Relaxed structures from a DFT study of these cases:
- Pd (Fm-3m)
- pseudomorphic Pd on Al(100)

They can include metastable forms and reference structures, such as a clean host or a free molecule. Learned potentials proposed many of the starting structures, and made any amorphous part.

Whole layers (Al9Pd), relaxed in r2SCAN+rVV10 with the first 2 atoms held:
10
Lattice="2.821 0 0 0 2.821 0 0 0 38" pbc="T T F"
Al 0 0 2
Al 1.411 1.411 3.995
Al 0 0 5.999
Al 1.411 1.411 7.99
Al 0 0 9.999
Al 1.411 1.411 11.999
Al 0 0 13.988
Al 1.411 1.411 16.012
Al 0 0 18.061
Pd 1.411 1.411 19.585

Whole layers (Al9Pd), relaxed in PBEsol with the first 2 atoms held:
10
Lattice="2.8386 0 0 0 2.8386 0 0 0 38.2364" pbc="T T F"
Al 0 0 2.012
Al 1.419 1.419 4.02
Al 0 0 6.03
Al 1.419 1.419 8.03
Al 0 0 10.046
Al 1.419 1.419 12.054
Al 0 0 14.051
Al 1.419 1.419 16.082
Al 0 0 18.146
Pd 1.419 1.419 19.641

Whole layers (Al9Pd), relaxed in rev-vdW-DF2 with the first 2 atoms held:
10
Lattice="2.8594 0 0 0 2.8594 0 0 0 38.5172" pbc="T T F"
Al 0 0 2.027
Al 1.43 1.43 4.049
Al 0 0 6.071
Al 1.43 1.43 8.084
Al 0 0 10.111
Al 1.43 1.43 12.13
Al 0 0 14.139
Al 1.43 1.43 16.183
Al 0 0 18.258
Pd 1.43 1.43 19.763

Whole layers (Al9Pd), relaxed in RPBE with the first 2 atoms held:
10
Lattice="2.8748 0 0 0 2.8748 0 0 0 38.725" pbc="T T F"
Al 0 0 2.038
Al 1.437 1.437 4.071
Al 0 0 6.105
Al 1.437 1.437 8.13
Al 0 0 10.168
Al 1.437 1.437 12.199
Al 0 0 14.219
Al 1.437 1.437 16.271
Al 0 0 18.356
Pd 1.437 1.437 19.896

Whole layers (Al9Pd2), relaxed in PBEsol with the first 2 atoms held:
11
Lattice="2.8386 0 0 0 2.8386 0 0 0 38.2364" pbc="T T F"
Al 0 0 2.012
Al 1.419 1.419 4.02
Al 0 0 6.02
Al 1.419 1.419 8.009
Al 0 0 10.011
Al 1.419 1.419 12
Al 0 0 13.987
Al 1.419 1.419 16.022
Al 0 0 18.076
Pd 1.419 1.419 19.608
Pd 0 0 21.515

Whole layers (Al9Pd2), relaxed in rev-vdW-DF2 with the first 2 atoms held:
11
Lattice="2.8594 0 0 0 2.8594 0 0 0 38.5172" pbc="T T F"
Al 0 0 2.027
Al 1.43 1.43 4.049
Al 0 0 6.066
Al 1.43 1.43 8.07
Al 0 0 10.087
Al 1.43 1.43 12.092
Al 0 0 14.093
Al 1.43 1.43 16.146
Al 0 0 18.214
Pd 1.43 1.43 19.752
Pd 0 0 21.698

Whole layers (Al9Pd2), relaxed in RPBE with the first 2 atoms held:
11
Lattice="2.8748 0 0 0 2.8748 0 0 0 38.725" pbc="T T F"
Al 0 0 2.038
Al 1.437 1.437 4.071
Al 0 0 6.098
Al 1.437 1.437 8.114
Al 0 0 10.141
Al 1.437 1.437 12.157
Al 0 0 14.169
Al 1.437 1.437 16.229
Al 0 0 18.309
Pd 1.437 1.437 19.878
Pd 0 0 21.883

Whole layers (Al9Pd2), relaxed in r2SCAN+rVV10 with the first 2 atoms held:
11
Lattice="2.821 0 0 0 2.821 0 0 0 38" pbc="T T F"
Al 0 0 2
Al 1.411 1.411 3.995
Al 0 0 5.988
Al 1.411 1.411 7.967
Al 0 0 9.961
Al 1.411 1.411 11.942
Al 0 0 13.92
Al 1.411 1.411 15.944
Al 0 0 17.979
Pd 1.411 1.411 19.535
Pd 0 0 21.487

Whole layers (Al9Pd2), relaxed in r2SCAN+rVV10 with the first 2 atoms held:
11
Lattice="2.821 0 0 0 2.821 0 0 0 38" pbc="T T F"
Al 0 0 2
Al 1.411 1.411 3.995
Al 0 0 5.989
Al 1.411 1.411 7.969
Al 0 0 9.963
Al 1.411 1.411 11.944
Al 0 0 13.923
Al 1.411 1.411 15.953
Al 0 0 17.993
Pd 1.411 1.411 19.536
Pd 0 1.411 21.834

Whole layers (Al9Pd2), relaxed in r2SCAN+rVV10 with the first 2 atoms held:
11
Lattice="2.821 0 0 0 2.821 0 0 0 38" pbc="T T F"
Al 0 0 2
Al 1.411 1.411 3.995
Al 0 0 5.997
Al 1.411 1.411 7.982
Al 0 0 9.979
Al 1.411 1.411 11.973
Al 0 0 13.952
Al 1.411 1.411 15.95
Al 0 0 17.941
Pd 1.411 0 19.908
Pd 0 1.411 21.837

Whole layers (Al9Pd2), relaxed in r2SCAN+rVV10 with the first 2 atoms held:
11
Lattice="2.821 0 0 0 2.821 0 0 0 38" pbc="T T F"
Al 0 0 2
Al 1.411 1.411 3.995
Al 0 0 5.999
Al 1.411 1.411 7.985
Al 0 0 9.982
Al 1.411 1.411 11.976
Al 0 0 13.957
Al 1.411 1.411 15.96
Al 0 0 17.957
Pd 1.411 0 19.923
Pd 0 0 22.208

Whole layers (Al9Pd3), relaxed in PBEsol with the first 2 atoms held:
12
Lattice="2.8386 0 0 0 2.8386 0 0 0 38.2364" pbc="T T F"
Al 0 0 2.012
Al 1.419 1.419 4.02
Al 0 0 6.024
Al 1.419 1.419 8.017
Al 0 0 10.022
Al 1.419 1.419 12.02
Al 0 0 14.009
Al 1.419 1.419 16.046
Al 0 0 18.111
Pd 1.419 1.419 19.655
Pd 0 0 21.596
Pd 1.419 1.419 23.406

Whole layers (Al9Pd3), relaxed in rev-vdW-DF2 with the first 2 atoms held:
12
Lattice="2.8594 0 0 0 2.8594 0 0 0 38.5172" pbc="T T F"
Al 0 0 2.027
Al 1.43 1.43 4.049
Al 0 0 6.066
Al 1.43 1.43 8.072
Al 0 0 10.09
Al 1.43 1.43 12.099
Al 0 0 14.1
Al 1.43 1.43 16.152
Al 0 0 18.228
Pd 1.43 1.43 19.777
Pd 0 0 21.747
Pd 1.43 1.43 23.598

Whole layers (Al9Pd3), relaxed in RPBE with the first 2 atoms held:
12
Lattice="2.8748 0 0 0 2.8748 0 0 0 38.725" pbc="T T F"
Al 0 0 2.038
Al 1.437 1.437 4.071
Al 0 0 6.101
Al 1.437 1.437 8.119
Al 0 0 10.149
Al 1.437 1.437 12.171
Al 0 0 14.184
Al 1.437 1.437 16.245
Al 0 0 18.333
Pd 1.437 1.437 19.913
Pd 0 0 21.949
Pd 1.437 1.437 23.863

Whole layers (Al9Pd3, net moment 0.3 μB), relaxed in r2SCAN+rVV10 with the first 2 atoms held:
12
Lattice="2.821 0 0 0 2.821 0 0 0 38" pbc="T T F"
Al 0 0 2
Al 1.411 1.411 3.995
Al 0 0 5.992
Al 1.411 1.411 7.975
Al 0 0 9.97
Al 1.411 1.411 11.958
Al 0 0 13.939
Al 1.411 1.411 15.961
Al 0 0 18.006
Pd 1.411 1.411 19.573
Pd 0 0 21.548
Pd 1.41 1.41 23.415

Whole layers (Al9Pd3, net moment 0.3 μB), relaxed in r2SCAN+rVV10 with the first 2 atoms held:
12
Lattice="2.821 0 0 0 2.821 0 0 0 38" pbc="T T F"
Al 0 0 2
Al 1.411 1.411 3.995
Al 0 0 5.995
Al 1.411 1.411 7.98
Al 0 0 9.979
Al 1.411 1.411 11.97
Al 0 0 13.952
Al 1.411 1.411 15.976
Al 0 0 18.023
Pd 1.411 1.411 19.598
Pd 0 0 21.572
Pd 1.41 0 23.788

Whole layers (Al9Pd3, net moment 0.6 μB), relaxed in r2SCAN+rVV10 with the first 2 atoms held:
12
Lattice="2.821 0 0 0 2.821 0 0 0 38" pbc="T T F"
Al 0 0 2
Al 1.411 1.411 3.995
Al 0 0 5.99
Al 1.411 1.411 7.97
Al 0 0 9.965
Al 1.411 1.411 11.949
Al 0 0 13.927
Al 1.411 1.411 15.951
Al 0 0 17.997
Pd 1.411 1.411 19.548
Pd 0 1.411 21.879
Pd 1.41 0 23.731

Whole layers (Al9Pd3, net moment 0.3 μB), relaxed in r2SCAN+rVV10 with the first 2 atoms held:
12
Lattice="2.821 0 0 0 2.821 0 0 0 38" pbc="T T F"
Al 0 0 2
Al 1.411 1.411 3.995
Al 0 0 5.992
Al 1.411 1.411 7.972
Al 0 0 9.969
Al 1.411 1.411 11.954
Al 0 0 13.933
Al 1.411 1.411 15.958
Al 0 0 18.003
Pd 1.411 1.411 19.558
Pd 0 1.411 21.87
Pd 1.41 1.411 24.078

Whole layers (Al9Pd3, net moment 0.6 μB), relaxed in r2SCAN+rVV10 with the first 2 atoms held:
12
Lattice="2.821 0 0 0 2.821 0 0 0 38" pbc="T T F"
Al 0 0 2
Al 1.411 1.411 3.995
Al 0 0 5.997
Al 1.411 1.411 7.982
Al 0 0 9.977
Al 1.411 1.411 11.972
Al 0 0 13.951
Al 1.411 1.411 15.953
Al 0 0 17.946
Pd 1.411 0 19.923
Pd 0 1.411 21.872
Pd 1.41 0 23.726

Whole layers (Al9Pd3, net moment 0.4 μB), relaxed in r2SCAN+rVV10 with the first 2 atoms held:
12
Lattice="2.821 0 0 0 2.821 0 0 0 38" pbc="T T F"
Al 0 0 2
Al 1.411 1.411 3.995
Al 0 0 5.997
Al 1.411 1.411 7.982
Al 0 0 9.979
Al 1.411 1.411 11.975
Al 0 0 13.953
Al 1.411 1.411 15.954
Al 0 0 17.945
Pd 1.411 0 19.921
Pd 0 1.411 21.861
Pd 1.41 1.411 24.069

Whole layers (Al9Pd3, net moment 0.6 μB), relaxed in r2SCAN+rVV10 with the first 2 atoms held:
12
Lattice="2.821 0 0 0 2.821 0 0 0 38" pbc="T T F"
Al 0 0 2
Al 1.411 1.411 3.995
Al 0 0 5.997
Al 1.411 1.411 7.981
Al 0 0 9.976
Al 1.411 1.411 11.968
Al 0 0 13.947
Al 1.411 1.411 15.947
Al 0 0 17.947
Pd 1.411 0 19.918
Pd 0 0 22.23
Pd 1.41 1.411 24.08

Whole layers (Al9Pd3), relaxed in r2SCAN+rVV10 with the first 2 atoms held:
12
Lattice="2.821 0 0 0 2.821 0 0 0 38" pbc="T T F"
Al 0 0 2
Al 1.411 1.411 3.995
Al 0 0 5.993
Al 1.411 1.411 7.975
Al 0 0 9.965
Al 1.411 1.411 11.955
Al 0 0 13.93
Al 1.411 1.411 15.925
Al 0 0 17.924
Pd 1.411 0 19.903
Pd 0 0 22.189
Pd 1.41 0 24.399

Whole layers (Al9Pd), relaxed in r2SCAN+rVV10 with the first 2 atoms held:
10
Lattice="2.821 0 0 0 2.821 0 0 0 38" pbc="T T F"
Al 0 0 2
Al 1.411 1.411 3.995
Al 0 0 5.982
Al 1.411 1.411 7.967
Al 0 0 9.957
Al 1.411 1.411 11.94
Al 0 0 13.941
Al 1.411 1.411 15.935
Pd 0 0 17.651
Al 1.411 1.411 19.44

Whole layers (Al9Pd), relaxed in PBEsol with the first 2 atoms held:
10
Lattice="2.8386 0 0 0 2.8386 0 0 0 38.2364" pbc="T T F"
Al 0 0 2.012
Al 1.419 1.419 4.02
Al 0 0 6.016
Al 1.419 1.419 8.013
Al 0 0 10.014
Al 1.419 1.419 12.005
Al 0 0 14.016
Al 1.419 1.419 16.025
Pd 0 0 17.719
Al 1.419 1.419 19.481

Whole layers (Al9Pd), relaxed in rev-vdW-DF2 with the first 2 atoms held:
10
Lattice="2.8594 0 0 0 2.8594 0 0 0 38.5172" pbc="T T F"
Al 0 0 2.027
Al 1.43 1.43 4.049
Al 0 0 6.059
Al 1.43 1.43 8.07
Al 0 0 10.083
Al 1.43 1.43 12.086
Al 0 0 14.11
Al 1.43 1.43 16.129
Pd 0 0 17.83
Al 1.43 1.43 19.626

Whole layers (Al9Pd), relaxed in RPBE with the first 2 atoms held:
10
Lattice="2.8748 0 0 0 2.8748 0 0 0 38.725" pbc="T T F"
Al 0 0 2.038
Al 1.437 1.437 4.071
Al 0 0 6.093
Al 1.437 1.437 8.115
Al 0 0 10.14
Al 1.437 1.437 12.155
Al 0 0 14.19
Al 1.437 1.437 16.221
Pd 0 0 17.955
Al 1.437 1.437 19.78
